Relaxed structures from a DFT study of these cases, among others:
- tricarbonyl(trimethylenemethane)ruthenium adsorbed on a full inhibitor layer of 1,2,4-triazole (bound by triazole → C2H3N3*; 3.8 per nm²) on bare Ru(0001)
- the reaction Ru(tmm)(CO)3 → Ru(tmm)(CO)2* + CO* (Ru(tmm)(CO)3 = tricarbonyl(trimethylenemethane)ruthenium) at a full inhibitor layer of 1,2,4-triazole (bound by triazole → C2H3N3*; 3.8 per nm²) on bare Ru(0001)
- the reaction Ru(tmm)(CO)3 → C7H5O3Ru* + H* (by C-H scission; Ru(tmm)(CO)3 = tricarbonyl(trimethylenemethane)ruthenium) at a full inhibitor layer of 1,2,4-triazole (bound by triazole → C2H3N3*; 3.8 per nm²) on bare Ru(0001)
- the reaction [C2H3N3]* + Ru(tmm)(CO)3 → [C2H3N3]Ru(tmm)(CO)2* + CO (Ru(tmm)(CO)3 = tricarbonyl(trimethylenemethane)ruthenium) at a full inhibitor layer of 1,2,4-triazole (bound by triazole → C2H3N3*; 3.8 per nm²) on bare Ru(0001)
- tricarbonyl(trimethylenemethane)ruthenium adsorbed on a full inhibitor layer of 1,2,4-triazole (bound by triazole → C2H3N3*; 3.8 per nm²), less one molecule per cell, on bare Ru(0001)
- the reaction Ru(tmm)(CO)3 → C7H5O3Ru* + H* (by C-H scission; Ru(tmm)(CO)3 = tricarbonyl(trimethylenemethane)ruthenium) at a full inhibitor layer of 1,2,4-triazole (bound by triazole → C2H3N3*; 3.8 per nm²), less one molecule per cell, on bare Ru(0001)
- the reaction Ru(tmm)(CO)3 → Ru(tmm)(CO)2* + CO* (Ru(tmm)(CO)3 = tricarbonyl(trimethylenemethane)ruthenium) at a full inhibitor layer of 1,2,4-triazole (bound by triazole → C2H3N3*; 3.8 per nm²), less one molecule per cell, on bare Ru(0001)
- the reaction [C2H3N3]* + Ru(tmm)(CO)3 → [C2H3N3]Ru(tmm)(CO)2* + CO (Ru(tmm)(CO)3 = tricarbonyl(trimethylenemethane)ruthenium) at a full inhibitor layer of 1,2,4-triazole (bound by triazole → C2H3N3*; 3.8 per nm²), less one molecule per cell, on bare Ru(0001)

They can include metastable forms and reference structures, such as a clean host or a free molecule. Learned potentials proposed many of the starting structures, and made any amorphous part.

A slab (C17H21N15O3Ru101), relaxed in r2SCAN+rVV10 with the first 50 atoms held:
157
Lattice="13.485 0 0 -6.7425 11.6784 0 0 0 27.5" pbc="T T F"
Ru 0 1.557 6
Ru 2.697 1.557 6
Ru 5.394 1.557 6
Ru 8.091 1.557 6
Ru 10.788 1.557 6
Ru -1.349 3.893 6
Ru 1.348 3.893 6
Ru 4.045 3.893 6
Ru 6.742 3.893 6
Ru 9.439 3.893 6
Ru -2.697 6.229 6
Ru 0 6.229 6
Ru 2.697 6.229 6
Ru 5.394 6.229 6
Ru 8.091 6.229 6
Ru -4.046 8.564 6
Ru -1.349 8.564 6
Ru 1.348 8.564 6
Ru 4.045 8.564 6
Ru 6.742 8.564 6
Ru -5.394 10.9 6
Ru -2.697 10.9 6
Ru 0 10.9 6
Ru 2.697 10.9 6
Ru 5.394 10.9 6
Ru 1.348 0.779 8.126
Ru 4.045 0.779 8.126
Ru 6.742 0.779 8.126
Ru 9.439 0.779 8.126
Ru 12.136 0.779 8.126
Ru 0 3.114 8.126
Ru 2.697 3.114 8.126
Ru 5.394 3.114 8.126
Ru 8.091 3.114 8.126
Ru 10.788 3.114 8.126
Ru -1.349 5.45 8.126
Ru 1.348 5.45 8.126
Ru 4.045 5.45 8.126
Ru 6.742 5.45 8.126
Ru 9.439 5.45 8.126
Ru -2.697 7.786 8.126
Ru 0 7.786 8.126
Ru 2.697 7.786 8.126
Ru 5.394 7.786 8.126
Ru 8.091 7.786 8.126
Ru -4.046 10.121 8.126
Ru -1.349 10.121 8.126
Ru 1.348 10.121 8.126
Ru 4.045 10.121 8.126
Ru 6.742 10.121 8.126
Ru 10.788 1.573 10.238
Ru -1.348 3.878 10.247
Ru 4.026 3.891 10.242
Ru 6.745 3.899 10.245
Ru 9.445 3.876 10.248
Ru -2.701 6.227 10.236
Ru -0.006 6.231 10.229
Ru 5.392 6.232 10.241
Ru 2.703 6.253 10.245
Ru 8.088 6.25 10.239
Ru -1.355 8.56 10.241
Ru 4.056 8.559 10.235
Ru -5.37 10.917 10.224
Ru -2.685 10.902 10.208
Ru -0.01 10.903 10.22
Ru 2.683 10.904 10.244
Ru 5.386 10.913 10.223
Ru 2.682 1.545 10.257
Ru 5.4 1.539 10.258
Ru 0.009 1.556 10.26
Ru 8.069 1.553 10.275
Ru 1.346 3.883 10.256
Ru 6.748 8.543 10.271
Ru -4.057 8.577 10.265
Ru 1.362 8.566 10.253
Ru -1.352 5.473 12.247
Ru 1.333 5.469 12.248
Ru 6.748 10.111 12.248
Ru 9.485 0.736 12.313
Ru 12.15 0.824 12.297
Ru 2.677 3.104 12.289
Ru 8.068 3.094 12.327
Ru 0.03 3.157 12.349
Ru 5.374 3.161 12.272
Ru 4.032 5.439 12.313
Ru 9.434 5.427 12.275
Ru 6.781 5.509 12.276
Ru -2.651 7.726 12.315
Ru -0.016 7.775 12.259
Ru -1.364 10.106 12.328
Ru 1.342 10.124 12.29
Ru 4.047 10.128 12.255
Ru 1.325 0.731 12.376
Ru 4.019 0.83 12.382
Ru 10.77 3.149 12.36
Ru 2.634 7.775 12.36
Ru 5.298 7.82 12.386
Ru 6.751 0.877 12.525
Ru 8.034 7.754 12.51
Ru -3.984 10.116 12.492
N -5.364 9.42 13.738
C -0.154 10.947 13.831
C -2.737 9.321 13.952
N 7.47 2.074 14.144
C 3.552 1.263 14.225
N 7.392 6.471 14.164
N 9.602 0.415 14.34
N 12.289 1.059 14.342
N 5.593 3.471 14.322
N 9.298 5.211 14.324
N 1.178 5.593 14.302
N 2.144 7.719 14.269
N 3.979 10.095 14.312
N 10.704 3.345 14.366
N 0.158 3.552 14.395
N 4.189 5.27 14.371
N 5.138 8.06 14.371
O 0.784 10.331 14.385
N -5.96 11.6 14.382
O -2.807 8.187 14.455
C 7.406 10.244 14.495
Ru -2.138 11.144 14.638
H 6.626 6.939 14.676
H 8.983 1.064 14.839
H 11.586 1.676 14.782
C 6.724 2.909 14.803
O 3.013 2.1 14.887
C 8.291 5.818 14.907
H 3.834 6.042 14.926
C 1.571 6.774 14.903
C -0.239 0.578 15.038
H -0.315 2.92 15.023
C 10.067 4.251 14.986
C 4.974 4.454 14.996
C 0.599 4.621 14.994
C 4.525 9.01 14.963
C 3.33 11.061 14.969
H 6.744 9.829 15.253
H 7.031 3.222 15.815
H 8.154 5.746 15.99
H 1.376 6.85 15.984
H -0.215 0.655 16.13
H 10.041 4.305 16.084
H 5.18 4.57 16.064
H 0.489 4.734 16.076
H 4.433 9.027 16.06
H 3.198 10.959 16.05
C 5.325 0.616 16.402
H 6.408 0.651 16.442
H -1.824 8.941 16.394
C -1.345 9.91 16.353
H -0.264 9.927 16.373
C -3.466 11.026 16.416
H 2.676 0.241 16.534
H 4.792 1.551 16.525
H -3.98 10.072 16.475
C -2.073 11.068 16.726

A slab (C17H21N15O3Ru101), relaxed in r2SCAN+rVV10 with the first 50 atoms held:
157
Lattice="13.485 0 0 -6.7425 11.6784 0 0 0 27.5" pbc="T T F"
Ru 0 1.557 6
Ru 2.697 1.557 6
Ru 5.394 1.557 6
Ru 8.091 1.557 6
Ru 10.788 1.557 6
Ru -1.349 3.893 6
Ru 1.348 3.893 6
Ru 4.045 3.893 6
Ru 6.742 3.893 6
Ru 9.439 3.893 6
Ru -2.697 6.229 6
Ru 0 6.229 6
Ru 2.697 6.229 6
Ru 5.394 6.229 6
Ru 8.091 6.229 6
Ru -4.046 8.564 6
Ru -1.349 8.564 6
Ru 1.348 8.564 6
Ru 4.045 8.564 6
Ru 6.742 8.564 6
Ru -5.394 10.9 6
Ru -2.697 10.9 6
Ru 0 10.9 6
Ru 2.697 10.9 6
Ru 5.394 10.9 6
Ru 1.348 0.779 8.126
Ru 4.045 0.779 8.126
Ru 6.742 0.779 8.126
Ru 9.439 0.779 8.126
Ru 12.136 0.779 8.126
Ru 0 3.114 8.126
Ru 2.697 3.114 8.126
Ru 5.394 3.114 8.126
Ru 8.091 3.114 8.126
Ru 10.788 3.114 8.126
Ru -1.349 5.45 8.126
Ru 1.348 5.45 8.126
Ru 4.045 5.45 8.126
Ru 6.742 5.45 8.126
Ru 9.439 5.45 8.126
Ru -2.697 7.786 8.126
Ru 0 7.786 8.126
Ru 2.697 7.786 8.126
Ru 5.394 7.786 8.126
Ru 8.091 7.786 8.126
Ru -4.046 10.121 8.126
Ru -1.349 10.121 8.126
Ru 1.348 10.121 8.126
Ru 4.045 10.121 8.126
Ru 6.742 10.121 8.126
Ru 5.4 1.537 10.238
Ru -0.002 1.559 10.219
Ru 10.777 1.554 10.244
Ru -1.341 3.9 10.211
Ru 1.335 3.904 10.241
Ru 4.022 3.902 10.229
Ru 6.726 3.895 10.208
Ru 9.456 3.901 10.219
Ru 2.697 6.23 10.237
Ru 5.391 6.243 10.229
Ru -4.054 8.568 10.236
Ru -1.355 8.559 10.249
Ru 4.053 8.551 10.229
Ru -2.702 10.893 10.233
Ru 0.008 10.894 10.24
Ru 5.394 10.906 10.238
Ru 8.087 1.539 10.259
Ru 2.693 1.58 10.253
Ru -2.684 6.249 10.252
Ru -0.009 6.228 10.282
Ru 8.097 6.233 10.256
Ru 1.366 8.563 10.268
Ru 6.751 8.571 10.261
Ru -5.387 10.89 10.267
Ru 2.689 10.921 10.26
Ru 5.38 3.085 12.248
Ru 1.377 0.816 12.275
Ru 4.02 0.772 12.258
Ru 12.143 0.781 12.315
Ru -0.058 3.116 12.271
Ru 2.659 3.081 12.34
Ru 8.069 3.136 12.263
Ru 10.769 3.085 12.283
Ru 1.335 5.405 12.314
Ru 4.102 5.437 12.304
Ru 6.684 5.444 12.262
Ru 9.423 5.413 12.277
Ru -2.682 7.805 12.344
Ru 0.033 7.845 12.32
Ru 5.385 7.858 12.349
Ru -4.066 10.108 12.346
Ru -1.379 10.096 12.306
Ru 4.032 10.099 12.277
Ru 1.373 10.176 12.314
Ru 6.769 10.185 12.321
Ru 6.657 0.785 12.354
Ru 2.675 7.728 12.354
Ru 8.102 7.696 12.374
Ru 9.407 0.804 12.519
Ru -1.256 5.406 12.512
N 9.499 2.664 13.76
C -2.158 6.542 13.863
N 5.365 5.36 14.102
N 8.935 4.928 14.22
N 2.035 11.196 14.163
C 2.491 2.091 14.272
N 5.56 3.094 14.311
N 2.451 7.513 14.292
N 5.355 8.07 14.338
N 0.295 8.371 14.322
N -1.489 9.782 14.333
N 3.921 9.906 14.319
N -4.204 10.111 14.337
N 7.026 10.733 14.34
N 12.143 0.675 14.375
N 6.451 0.939 14.351
H 1.814 1.212 14.366
C 8.75 3.568 14.423
N 8.149 7.084 14.403
H 3.478 1.717 14.588
Ru 0.295 4.344 14.646
H 3.198 4.795 14.617
H 5.384 6.271 14.596
H 1.242 11.613 14.677
H -2.328 10.109 14.825
C 5.553 4.283 14.866
C 8.4 5.921 14.949
C 1.443 7.924 14.944
C 2.905 10.498 14.9
H 11.52 1.227 14.952
C 6.016 1.956 14.973
O -2.354 6.728 15.018
H 7.744 7.754 15.049
C 4.668 8.928 14.968
C -0.628 9.072 14.992
C -5.268 10.382 14.972
C 6.197 11.548 15.008
C -1.42 3.73 15.102
C 2.011 3.098 15.27
H 8.134 3.246 15.263
C 2.471 4.438 15.325
O 11.198 3.366 15.779
H 5.741 4.392 15.939
C 0.072 5.611 15.997
H 8.182 5.746 16.005
H 1.45 7.977 16.04
H 2.737 10.381 15.973
H 0.444 1.858 16.08
H 6.014 2.014 16.072
C 0.922 2.826 16.139
H 4.592 8.927 16.065
H -0.644 9.022 16.083
H -5.284 10.426 16.072
H 6.247 11.558 16.102
H 2.453 4.963 16.274
O -0.099 6.258 16.937
H 0.878 3.308 17.109

A slab (C17H21N15O3Ru101), relaxed in r2SCAN+rVV10 with the first 50 atoms held:
157
Lattice="13.485 0 0 -6.7425 11.6784 0 0 0 27.5" pbc="T T F"
Ru 0 1.557 6
Ru 2.697 1.557 6
Ru 5.394 1.557 6
Ru 8.091 1.557 6
Ru 10.788 1.557 6
Ru -1.349 3.893 6
Ru 1.348 3.893 6
Ru 4.045 3.893 6
Ru 6.742 3.893 6
Ru 9.439 3.893 6
Ru -2.697 6.229 6
Ru 0 6.229 6
Ru 2.697 6.229 6
Ru 5.394 6.229 6
Ru 8.091 6.229 6
Ru -4.046 8.564 6
Ru -1.349 8.564 6
Ru 1.348 8.564 6
Ru 4.045 8.564 6
Ru 6.742 8.564 6
Ru -5.394 10.9 6
Ru -2.697 10.9 6
Ru 0 10.9 6
Ru 2.697 10.9 6
Ru 5.394 10.9 6
Ru 1.348 0.779 8.126
Ru 4.045 0.779 8.126
Ru 6.742 0.779 8.126
Ru 9.439 0.779 8.126
Ru 12.136 0.779 8.126
Ru 0 3.114 8.126
Ru 2.697 3.114 8.126
Ru 5.394 3.114 8.126
Ru 8.091 3.114 8.126
Ru 10.788 3.114 8.126
Ru -1.349 5.45 8.126
Ru 1.348 5.45 8.126
Ru 4.045 5.45 8.126
Ru 6.742 5.45 8.126
Ru 9.439 5.45 8.126
Ru -2.697 7.786 8.126
Ru 0 7.786 8.126
Ru 2.697 7.786 8.126
Ru 5.394 7.786 8.126
Ru 8.091 7.786 8.126
Ru -4.046 10.121 8.126
Ru -1.349 10.121 8.126
Ru 1.348 10.121 8.126
Ru 4.045 10.121 8.126
Ru 6.742 10.121 8.126
Ru -0.014 1.552 10.222
Ru 2.694 1.565 10.246
Ru 5.404 1.553 10.245
Ru -1.343 3.899 10.219
Ru 1.356 3.894 10.23
Ru 4.032 3.903 10.221
Ru 6.717 3.901 10.216
Ru 9.457 3.888 10.227
Ru -2.692 6.217 10.214
Ru 5.386 6.242 10.235
Ru 8.107 6.234 10.247
Ru 4.046 8.545 10.236
Ru -4.052 8.575 10.246
Ru -1.348 8.561 10.234
Ru -2.705 10.884 10.232
Ru 0.003 10.895 10.241
Ru 5.391 10.898 10.246
Ru 8.087 1.535 10.252
Ru 10.771 1.568 10.282
Ru -0.008 6.227 10.259
Ru 2.695 6.232 10.26
Ru 1.356 8.561 10.278
Ru 6.745 8.568 10.268
Ru -5.392 10.885 10.273
Ru 2.686 10.92 10.26
Ru -0.033 3.109 12.238
Ru 1.356 0.827 12.273
Ru 4.034 0.765 12.252
Ru 12.136 0.758 12.33
Ru 2.651 3.049 12.284
Ru 5.357 3.118 12.26
Ru 8.042 3.13 12.251
Ru -1.354 5.438 12.302
Ru 1.297 5.407 12.329
Ru 4.084 5.428 12.315
Ru 9.452 5.383 12.296
Ru 6.754 5.47 12.255
Ru -2.699 7.741 12.349
Ru 8.077 7.704 12.344
Ru -0.006 7.824 12.324
Ru -1.383 10.096 12.307
Ru 4.018 10.095 12.284
Ru 1.362 10.188 12.308
Ru 6.767 10.171 12.336
Ru 6.643 0.811 12.367
Ru 10.873 3.12 12.439
Ru 2.65 7.739 12.376
Ru 5.349 7.849 12.357
Ru -4.063 10.128 12.36
Ru 9.382 0.772 12.509
N 9.46 2.547 13.693
H 2.299 4.951 14.074
C 2.027 2.292 14.236
N 8.862 4.791 14.231
N 7.558 6.719 14.166
C -3.023 7.536 14.189
N 1.968 11.193 14.176
N 6.366 1.025 14.346
N 5.325 3.128 14.322
C 8.636 3.408 14.334
N 2.393 7.511 14.324
N 5.309 8.094 14.35
N 0.219 8.337 14.338
N 3.85 9.902 14.327
N -4.169 10.224 14.333
N 12.13 0.598 14.384
H 1.506 1.314 14.364
N 4.422 5.237 14.358
N -1.395 9.945 14.352
N 7.03 10.681 14.357
Ru -0.707 4.187 14.601
H 6.766 7.211 14.638
H 3.008 2.119 14.703
C 7.919 5.592 14.749
H 1.186 11.626 14.691
C 1.502 4.714 14.796
H 4.127 6.037 14.918
H -2.156 10.383 14.87
C 2.84 10.496 14.912
H 11.488 1.125 14.962
C 5.834 2.008 14.96
C 4.886 4.198 14.995
C 1.358 7.871 14.964
C 4.627 8.953 14.982
C -0.604 9.158 15.005
C -5.244 10.398 14.981
C 6.192 11.487 15.024
H 7.976 3.048 15.121
C 1.307 3.323 15.051
O -3.238 7.448 15.318
C 11.349 3.375 15.449
H 1.522 5.412 15.624
H 7.403 5.276 15.66
C -0.914 5.638 15.768
H 2.682 10.387 15.988
H 5.786 2.029 16.06
C 0.454 3.022 16.136
H 4.929 4.187 16.088
H 1.328 7.858 16.063
H 4.598 8.988 16.08
H -0.588 9.147 16.097
H -5.256 10.416 16.08
H 6.246 11.509 16.117
O 10.65 2.868 16.229
H 0.196 1.986 16.318
O -0.923 6.44 16.596
H 0.44 3.662 17.011

A slab (C10H15N15Ru100), relaxed in r2SCAN+rVV10 with the first 50 atoms held:
140
Lattice="13.485 0 0 -6.7425 11.6784 0 0 0 25" pbc="T T F"
Ru 0 1.557 6
Ru 2.697 1.557 6
Ru 5.394 1.557 6
Ru 8.091 1.557 6
Ru 10.788 1.557 6
Ru -1.349 3.893 6
Ru 1.348 3.893 6
Ru 4.045 3.893 6
Ru 6.742 3.893 6
Ru 9.439 3.893 6
Ru -2.697 6.229 6
Ru 0 6.229 6
Ru 2.697 6.229 6
Ru 5.394 6.229 6
Ru 8.091 6.229 6
Ru -4.046 8.564 6
Ru -1.349 8.564 6
Ru 1.348 8.564 6
Ru 4.045 8.564 6
Ru 6.742 8.564 6
Ru -5.394 10.9 6
Ru -2.697 10.9 6
Ru 0 10.9 6
Ru 2.697 10.9 6
Ru 5.394 10.9 6
Ru 1.348 0.779 8.126
Ru 4.045 0.779 8.126
Ru 6.742 0.779 8.126
Ru 9.439 0.779 8.126
Ru 12.136 0.779 8.126
Ru 0 3.114 8.126
Ru 2.697 3.114 8.126
Ru 5.394 3.114 8.126
Ru 8.091 3.114 8.126
Ru 10.788 3.114 8.126
Ru -1.349 5.45 8.126
Ru 1.348 5.45 8.126
Ru 4.045 5.45 8.126
Ru 6.742 5.45 8.126
Ru 9.439 5.45 8.126
Ru -2.697 7.786 8.126
Ru 0 7.786 8.126
Ru 2.697 7.786 8.126
Ru 5.394 7.786 8.126
Ru 8.091 7.786 8.126
Ru -4.046 10.121 8.126
Ru -1.349 10.121 8.126
Ru 1.348 10.121 8.126
Ru 4.045 10.121 8.126
Ru 6.742 10.121 8.126
Ru 0 1.562 10.239
Ru 10.763 1.561 10.235
Ru -1.336 3.9 10.213
Ru 4.026 3.897 10.24
Ru 6.719 3.902 10.242
Ru 9.451 3.903 10.223
Ru -2.686 6.232 10.239
Ru 0.003 6.221 10.229
Ru 2.7 6.242 10.247
Ru 5.388 6.241 10.247
Ru 4.051 8.547 10.242
Ru -1.363 8.562 10.237
Ru -5.399 10.898 10.25
Ru -2.699 10.901 10.244
Ru 5.391 10.903 10.234
Ru 8.081 1.538 10.268
Ru 2.683 1.558 10.261
Ru 5.397 1.555 10.256
Ru 1.342 3.884 10.26
Ru 8.105 6.238 10.256
Ru -4.045 8.558 10.25
Ru 1.368 8.572 10.255
Ru 6.746 8.566 10.275
Ru -0.005 10.897 10.253
Ru 2.681 10.926 10.259
Ru 1.308 0.771 12.334
Ru 4.008 0.78 12.281
Ru 12.107 0.81 12.284
Ru -0.021 3.136 12.284
Ru 2.643 3.097 12.28
Ru 5.342 3.117 12.275
Ru 8.077 3.144 12.268
Ru 10.778 3.11 12.283
Ru -1.329 5.416 12.274
Ru 1.328 5.409 12.277
Ru 4.043 5.412 12.333
Ru 9.471 5.421 12.3
Ru 6.759 5.475 12.28
Ru -2.642 7.805 12.338
Ru 0.012 7.781 12.253
Ru -4.086 10.135 12.315
Ru -1.377 10.066 12.317
Ru 4.018 10.113 12.282
Ru 1.349 10.178 12.31
Ru 6.753 10.176 12.31
Ru 6.623 0.807 12.383
Ru 2.648 7.746 12.379
Ru 8.106 7.716 12.357
Ru 5.359 7.857 12.368
Ru 9.387 0.779 12.527
N 9.591 2.591 13.79
N -1.99 8.83 14.125
N 7.627 6.768 14.198
N 1.945 11.18 14.17
N -6.162 11.421 14.221
N 12.137 0.95 14.346
N 5.228 3.077 14.331
N 8.921 4.832 14.254
N 2.348 7.382 14.336
N 0.072 7.877 14.303
N 3.869 9.95 14.329
N -4.189 10.186 14.326
N 6.339 1.003 14.363
C 8.762 3.448 14.403
N 4.172 5.12 14.375
N 5.389 8.191 14.353
H -2.788 9.301 14.611
H 6.825 7.258 14.655
H 1.158 11.603 14.684
C 7.946 5.614 14.751
H 11.443 1.425 14.908
H 3.754 5.873 14.926
C -0.971 8.427 14.878
C 2.835 10.505 14.91
C -5.138 10.77 14.916
C 13.108 0.357 14.953
C 5.771 1.972 14.97
C 4.676 4.096 15.005
C 1.252 7.549 14.957
C 4.701 9.048 14.984
H 8.069 3.092 15.169
H 7.383 5.269 15.625
H 13.19 0.348 16.043
H -0.989 8.587 15.959
H 2.667 10.378 15.982
H -5.213 10.799 16.013
H 5.699 1.986 16.069
H 4.652 4.048 16.098
H 1.175 7.447 16.05
H 4.705 9.111 16.082

A slab (C10H15N15Ru100), relaxed in r2SCAN+rVV10 with the first 50 atoms held:
140
Lattice="13.485 0 0 -6.7425 11.6784 0 0 0 25" pbc="T T F"
Ru 0 1.557 6
Ru 2.697 1.557 6
Ru 5.394 1.557 6
Ru 8.091 1.557 6
Ru 10.788 1.557 6
Ru -1.349 3.893 6
Ru 1.348 3.893 6
Ru 4.045 3.893 6
Ru 6.742 3.893 6
Ru 9.439 3.893 6
Ru -2.697 6.229 6
Ru 0 6.229 6
Ru 2.697 6.229 6
Ru 5.394 6.229 6
Ru 8.091 6.229 6
Ru -4.046 8.564 6
Ru -1.349 8.564 6
Ru 1.348 8.564 6
Ru 4.045 8.564 6
Ru 6.742 8.564 6
Ru -5.394 10.9 6
Ru -2.697 10.9 6
Ru 0 10.9 6
Ru 2.697 10.9 6
Ru 5.394 10.9 6
Ru 1.348 0.779 8.126
Ru 4.045 0.779 8.126
Ru 6.742 0.779 8.126
Ru 9.439 0.779 8.126
Ru 12.136 0.779 8.126
Ru 0 3.114 8.126
Ru 2.697 3.114 8.126
Ru 5.394 3.114 8.126
Ru 8.091 3.114 8.126
Ru 10.788 3.114 8.126
Ru -1.349 5.45 8.126
Ru 1.348 5.45 8.126
Ru 4.045 5.45 8.126
Ru 6.742 5.45 8.126
Ru 9.439 5.45 8.126
Ru -2.697 7.786 8.126
Ru 0 7.786 8.126
Ru 2.697 7.786 8.126
Ru 5.394 7.786 8.126
Ru 8.091 7.786 8.126
Ru -4.046 10.121 8.126
Ru -1.349 10.121 8.126
Ru 1.348 10.121 8.126
Ru 4.045 10.121 8.126
Ru 6.742 10.121 8.126
Ru -0.002 1.569 10.241
Ru 2.702 1.57 10.247
Ru 6.744 3.894 10.241
Ru -2.692 6.233 10.237
Ru -0.007 6.22 10.248
Ru 2.7 6.225 10.236
Ru 5.389 6.236 10.215
Ru 8.085 6.244 10.225
Ru -4.039 8.575 10.242
Ru -1.35 8.551 10.249
Ru 4.062 8.551 10.234
Ru -2.706 10.907 10.236
Ru 0.003 10.892 10.234
Ru 5.399 10.912 10.235
Ru 5.402 1.556 10.264
Ru 8.083 1.558 10.269
Ru 10.776 1.553 10.252
Ru -1.362 3.883 10.258
Ru 1.343 3.89 10.269
Ru 4.035 3.891 10.261
Ru 9.438 3.871 10.261
Ru 1.359 8.552 10.252
Ru 6.736 8.556 10.263
Ru -5.387 10.902 10.256
Ru 2.68 10.903 10.265
Ru 6.73 0.749 12.349
Ru 1.334 0.785 12.308
Ru 4.042 0.82 12.287
Ru 12.162 0.839 12.298
Ru 0.016 3.145 12.302
Ru 2.689 3.129 12.298
Ru 5.407 3.127 12.319
Ru 8.011 3.148 12.328
Ru 1.346 5.433 12.295
Ru 4.031 5.432 12.281
Ru 9.448 5.431 12.261
Ru -1.321 5.466 12.279
Ru 6.717 5.501 12.279
Ru 2.701 7.73 12.305
Ru -2.727 7.781 12.317
Ru 0.014 7.786 12.306
Ru 8.17 7.8 12.318
Ru -1.378 10.118 12.289
Ru 1.322 10.058 12.31
Ru 4.056 10.125 12.264
Ru 6.752 10.121 12.272
Ru -4.055 10.2 12.345
Ru 9.44 0.727 12.354
Ru 10.731 3.131 12.366
Ru 5.402 7.837 12.369
N -4.122 7.701 14.142
N 6.65 3.192 14.202
N 0.593 8.78 14.189
N 1.031 0.401 14.333
N 6.651 0.842 14.348
N 12.433 1.312 14.298
N 9.663 5.439 14.32
N 6.515 5.48 14.318
N 2.546 7.476 14.27
N 5.558 8.26 14.298
N -1.375 9.924 14.327
N 4.141 10.133 14.315
N 9.517 0.299 14.385
N 10.557 3.284 14.369
N -4.047 10.456 14.36
H -4.092 8.596 14.649
H 11.693 1.856 14.768
H 6.316 6.337 14.84
C 6.631 1.972 14.911
C 6.512 4.339 14.919
C 9.616 6.624 14.885
C 1.582 8.041 14.864
C 4.927 9.177 14.929
C -0.405 9.338 14.925
H -2.172 10.276 14.862
C -0.024 0.908 14.979
H 8.952 0.881 14.993
C 10.14 4.313 14.984
C 3.448 11.041 15
C -4.82 11.255 14.981
H 6.599 2.077 16.008
H 6.374 4.263 16
H -3.652 6.733 15.952
H 1.45 7.973 15.954
H 4.974 9.239 16.026
H -0.355 9.27 16.014
H -0.01 0.957 16.072
H 10.161 4.386 16.082
H 3.445 10.987 16.093
H -4.843 11.294 16.081
